Relaxed surfaces of InB15Cu15LiS32 (P1)

Miller indices refer to the conventional cell with roughly a = 10.3 Å, b = 10.3 Å, c = 9.2 Å, alpha = 90.0°, beta = 90.0°, gamma = 90.0°. A slab's termination, or an adsorbate's site, needn't be the most stable one. Unless it was free, the lattice is the bulk crystal's, which may come from another functional.

A (110) slab (30 B, 30 Cu, 2 In, 2 Li and 64 S atoms), relaxed in r2SCAN with the first 57 atoms held:
128
Lattice="9.1578 0 0 -0.0149 14.224 0 0 0 27.2745" pbc="T T F"
Cu 0.047 3.608 10.983
B 4.546 3.596 10.961
Cu 4.567 7.099 10.98
B 9.139 7.098 10.981
Cu 0.02 10.59 10.982
B 4.544 10.605 10.977
In 0 14.207 10.985
Cu 4.541 14.219 10.974
S 3.389 5.163 11.143
S 7.742 1.892 11.193
S 8.004 8.669 11.166
S 3.449 12.21 11.235
S 5.716 10.411 12.529
S 5.579 3.435 12.636
S 1.112 6.924 12.553
B 2.259 5.355 12.742
B 6.858 8.853 12.737
Li 2.462 1.84 12.76
B 6.738 1.895 12.803
Cu 6.87 5.304 12.753
Cu 2.24 8.873 12.76
Cu 6.744 12.459 12.838
S 5.738 7.26 12.923
B 2.383 12.368 12.903
S 1.422 13.989 12.894
S 5.663 0.236 12.982
S 1.144 3.765 12.965
S 1.129 10.842 12.968
S 7.994 1.972 14.341
S 3.416 5.545 14.293
S 7.972 9.067 14.345
Cu 4.404 3.526 14.548
B 9.141 3.551 14.547
B 4.579 7.099 14.486
Cu 9.084 7.094 14.468
Cu 4.722 10.644 14.539
B 9.136 10.654 14.537
S 3.527 12.53 14.456
S 3.53 8.753 14.607
B 4.568 14.191 14.609
Cu 9.101 14.216 14.592
S 7.98 5.111 14.743
S 7.978 12.247 14.732
S 3.417 1.516 14.835
S 1.147 3.348 16.142
S 5.669 6.847 16.104
B 2.39 8.918 16.15
S 1.127 10.449 16.104
S 1.391 7.304 16.172
Cu 6.757 8.851 16.249
S 5.734 14.036 16.163
Cu 6.883 1.769 16.324
Cu 2.377 5.246 16.342
B 6.735 5.186 16.28
Cu 2.232 12.433 16.318
B 6.86 12.45 16.343
B 2.268 1.735 16.37
S 3.694 12.679 6.776
S 8.047 1.991 7.048
S 3.566 5.553 6.974
S 8.12 9.098 7.03
S 3.521 1.562 7.425
S 7.879 5.057 7.646
S 3.255 8.58 7.631
Cu 4.151 10.694 7.649
Cu 8.797 0.009 7.74
Cu 4.395 3.63 7.659
S 7.863 12.139 7.667
Cu 8.82 7.13 7.767
B 4.281 14.034 7.788
B 8.773 3.369 7.931
B 4.18 6.919 7.949
B 8.775 10.47 7.967
Cu 2.573 12.472 8.782
S 1.442 0.184 9.039
B 2.41 1.826 8.986
Cu 6.922 1.837 8.997
S 1.195 3.415 8.953
Cu 2.459 5.441 8.962
S 5.735 7.002 9.022
Cu 7.03 8.965 9.028
S 1.188 10.558 9.023
S 5.7 14.019 9.014
B 6.823 5.373 9.238
B 2.239 8.897 9.232
B 6.695 12.318 9.196
S 5.584 10.745 9.343
S 5.71 3.804 9.442
S 1.133 7.293 9.43
S 3.457 1.995 10.654
S 8.002 5.528 10.808
S 3.385 9.045 10.816
S 7.717 12.309 10.805
S 5.608 3.637 16.432
S 1.087 0.179 16.536
S 5.722 10.885 16.527
S 3.422 9.129 17.764
S 3.408 1.901 17.917
S 7.793 5.225 17.895
S 7.985 12.624 17.901
B 4.467 10.751 18.017
B 9.09 0.004 18.114
B 4.518 3.489 18.07
Cu 4.675 7.21 18.195
S 3.412 12.377 18.228
Cu 4.762 0.079 18.324
S 7.984 1.601 18.301
Cu 0.116 3.502 18.253
S 3.487 5.12 18.314
In 0.122 7.147 18.275
Cu 0.208 10.876 18.337
S 7.807 9.089 18.384
B 1.878 12.235 19.33
B 6.438 1.545 19.376
B 6.312 8.884 19.438
Cu 6.304 5.473 19.519
Cu 6.467 12.49 19.534
Cu 1.923 1.705 19.556
B 2.098 5.048 19.592
S 5.545 3.218 19.659
S 5.364 10.5 19.724
S 0.959 13.896 19.696
Li 2.963 8.859 20.142
S 1.576 6.727 20.19
S 1.385 10.803 20.249
S 1.221 3.655 20.276
S 5.638 7.447 20.284
S 5.803 0.193 20.357

A (110) slab (30 B, 30 Cu, 2 In, 2 Li and 64 S atoms), relaxed in r2SCAN with the first 55 atoms held:
128
Lattice="9.1578 0 0 -0.0149 14.224 0 0 0 27.2924" pbc="T T F"
Cu 6.768 1.745 10.89
B 6.731 12.304 10.922
Cu 2.243 5.327 10.96
B 6.871 5.344 10.984
B 2.264 8.854 11.012
Cu 6.879 8.887 10.965
Cu 2.373 12.365 10.983
S 5.591 10.752 11.081
S 5.729 3.79 11.185
S 1.11 7.287 11.175
S 3.464 1.991 12.425
S 7.724 12.308 12.537
S 8.013 5.521 12.56
S 3.391 9.039 12.594
Cu 0.047 3.608 12.747
B 4.546 3.596 12.725
Cu 4.567 7.099 12.744
B 9.139 7.098 12.745
Cu 0.02 10.59 12.746
B 4.544 10.605 12.742
In 0 14.207 12.749
Cu 4.541 14.219 12.738
S 3.389 5.163 12.907
S 8.004 8.669 12.93
S 7.742 1.892 12.957
S 3.449 12.21 12.999
S 1.112 6.924 14.318
S 5.716 10.411 14.293
S 5.579 3.435 14.4
Li 2.462 1.84 14.524
Cu 6.87 5.304 14.517
B 2.259 5.355 14.506
Cu 2.24 8.873 14.524
B 6.858 8.853 14.501
B 6.738 1.895 14.567
Cu 6.744 12.459 14.602
S 5.663 0.236 14.746
S 1.144 3.765 14.73
S 5.738 7.26 14.688
S 1.129 10.842 14.732
B 2.383 12.368 14.667
S 1.422 13.989 14.658
S 7.994 1.972 16.105
S 3.416 5.545 16.057
S 7.972 9.067 16.109
Cu 9.084 7.094 16.232
S 3.527 12.53 16.22
Cu 4.404 3.526 16.312
B 9.141 3.551 16.311
B 4.579 7.099 16.25
Cu 4.722 10.644 16.303
B 9.136 10.654 16.301
S 3.53 8.753 16.371
B 4.568 14.191 16.373
Cu 9.101 14.216 16.356
S 5.941 3.341 6.922
S 1.244 14.054 6.877
S 1.29 6.858 7.034
S 5.814 10.426 7.039
Li 2.386 8.959 7.313
S 5.665 0.265 7.577
S 1.015 3.809 7.646
S 1.007 11.008 7.628
Cu 1.997 1.761 7.67
S 5.595 7.374 7.665
Cu 6.572 12.401 7.739
Cu 6.561 5.299 7.763
B 6.527 1.967 7.907
B 1.859 12.694 7.868
B 1.918 5.489 7.964
B 6.498 9.053 7.965
Cu 4.871 3.491 8.937
S 3.44 12.592 8.896
Cu 0.152 14.137 8.86
S 8.04 1.88 9.024
S 3.483 5.408 9.034
Cu 0.196 6.967 9.005
S 8.068 8.992 9.003
Cu 4.631 10.536 8.979
B 4.548 14.204 9.134
B 9.128 3.511 9.229
B 9.135 10.642 9.21
S 3.558 1.666 9.265
B 4.532 7.063 9.257
S 8.023 5.13 9.436
S 3.381 8.627 9.439
S 8.011 12.231 9.438
S 1.414 0.2 10.795
B 2.41 1.832 10.802
S 1.141 3.337 10.783
S 5.721 6.922 10.814
S 1.152 10.462 10.802
S 5.654 13.961 10.757
S 7.984 5.108 16.525
S 7.97 12.242 16.474
S 3.406 1.511 16.588
S 5.744 6.882 17.833
S 1.141 10.439 17.839
S 1.136 3.336 17.876
B 2.364 8.854 17.934
S 5.729 14.032 17.9
S 1.386 7.204 18.043
B 2.23 1.703 18.123
B 6.745 5.183 18.085
B 6.82 12.426 18.075
S 5.642 3.584 18.183
Cu 2.554 5.151 18.246
S 1.155 0.08 18.316
Cu 7.046 1.66 18.275
S 5.717 10.831 18.285
Cu 2.436 12.326 18.304
Cu 6.889 8.854 18.438
B 4.14 3.706 19.319
B 4.17 10.885 19.341
B 8.758 0.132 19.362
Cu 8.788 3.357 19.489
Cu 4.266 7.065 19.484
Cu 8.839 10.606 19.487
S 3.327 9.166 19.574
S 7.885 12.688 19.641
Cu 4.231 14.195 19.563
S 3.261 2.036 19.716
In 8.777 7.313 19.707
S 7.574 5.195 19.806
S 8.083 1.471 20.322
S 3.565 5.107 20.279
S 3.511 12.229 20.312
S 7.68 9.158 20.638

A (1-10) slab (30 B, 30 Cu, 2 In, 2 Li and 64 S atoms), relaxed in r2SCAN with the first 58 atoms held:
128
Lattice="9.1578 0 0 0.0068 14.2458 0 0 0 27.2548" pbc="T T F"
Cu 4.574 0.006 10.969
B 9.145 0.005 10.968
B 4.586 3.5 10.952
Cu 9.119 3.517 10.977
In 0.018 7.124 10.965
Cu 4.559 7.135 10.977
B 4.593 10.746 10.972
Cu 9.098 10.764 10.968
S 5.751 12.309 11.132
S 1.117 1.576 11.156
S 5.666 5.128 11.22
S 1.405 9.06 11.179
S 3.42 3.275 12.501
S 8.018 14.068 12.539
S 3.544 10.626 12.627
B 2.271 1.74 12.722
Cu 6.77 8.984 12.726
Cu 2.254 12.474 12.744
B 6.871 12.497 12.725
Cu 6.886 1.786 12.756
Li 2.464 5.351 12.824
B 2.404 9.084 12.793
S 3.397 0.158 12.909
B 6.741 5.308 12.879
S 7.745 6.918 12.874
S 7.986 10.889 12.94
S 7.997 3.77 12.957
S 3.467 7.45 12.973
S 1.15 1.97 14.335
S 1.14 9.131 14.324
S 5.73 12.706 14.282
S 5.582 5.476 14.419
Cu 0.027 0.007 14.46
B 4.551 0.012 14.475
Cu 4.407 3.565 14.511
B 9.144 3.565 14.536
Cu 4.736 10.697 14.517
B 9.15 10.698 14.527
S 5.597 1.672 14.621
Cu 0.049 7.129 14.59
B 4.549 7.151 14.578
S 1.146 5.147 14.749
S 1.142 12.267 14.714
S 5.732 8.691 14.771
S 7.983 3.371 16.097
S 3.392 6.971 16.146
S 7.991 10.505 16.12
S 3.463 14.001 16.08
S 7.731 0.218 16.178
Cu 2.38 1.772 16.233
B 6.738 1.833 16.173
B 2.397 12.334 16.24
B 2.261 5.372 16.339
Cu 6.873 5.36 16.288
Cu 2.246 8.918 16.308
B 6.873 8.894 16.325
Cu 6.758 12.399 16.33
S 3.54 10.781 16.404
S 5.478 5.608 6.792
S 1.013 2 7.019
S 1.087 9.129 7.05
S 5.58 12.708 6.96
S 5.631 8.714 7.474
S 5.884 1.488 7.616
Cu 5.003 3.613 7.634
S 1.267 5.046 7.631
S 1.262 12.196 7.642
Cu 0.341 7.139 7.733
Cu 4.766 10.79 7.671
Cu 0.319 0.029 7.758
B 4.861 6.953 7.799
B 0.357 3.378 7.946
B 0.367 10.509 7.935
B 4.963 14.074 7.935
Cu 6.558 5.38 8.826
Cu 2.103 1.863 9.019
S 7.954 3.464 9.015
S 3.428 6.927 8.998
Cu 2.228 8.979 8.988
B 6.748 8.966 9.03
S 7.945 10.561 8.961
Cu 6.68 12.589 8.952
S 3.41 14.15 9.011
S 7.711 7.323 9.058
B 6.9 1.803 9.218
B 2.436 5.216 9.161
B 2.321 12.52 9.231
S 3.552 3.644 9.311
S 7.999 0.196 9.415
S 3.439 10.949 9.441
S 5.688 9.132 10.72
S 5.756 1.952 10.799
S 1.449 5.215 10.778
S 1.137 12.685 10.796
S 3.418 3.819 16.512
S 8.045 7.327 16.509
S 5.662 2.031 17.761
S 1.132 5.549 17.892
S 5.736 9.06 17.87
S 1.394 12.377 17.884
B 4.64 3.681 18.031
B 4.608 10.642 18.048
B 0.045 7.147 18.092
In 9.081 0.062 18.223
S 5.724 5.286 18.215
Cu 9.067 10.654 18.186
Cu 4.372 0.174 18.266
S 1.325 2.042 18.323
Cu 8.916 3.789 18.297
Cu 4.385 7.217 18.305
S 1.16 8.724 18.295
S 5.598 12.319 18.309
B 7.253 5.148 19.302
B 2.735 8.611 19.34
B 2.805 1.822 19.42
Cu 2.626 5.367 19.527
Cu 7.233 8.892 19.511
B 7.013 12.272 19.54
Cu 6.946 1.754 19.576
S 3.606 10.267 19.626
S 3.756 3.433 19.719
S 8.151 6.819 19.676
Li 2.515 12.41 19.94
S 7.923 10.878 20.195
S 7.623 13.931 20.189
S 3.348 0.371 20.28
S 7.794 3.727 20.253
S 3.347 7.266 20.341
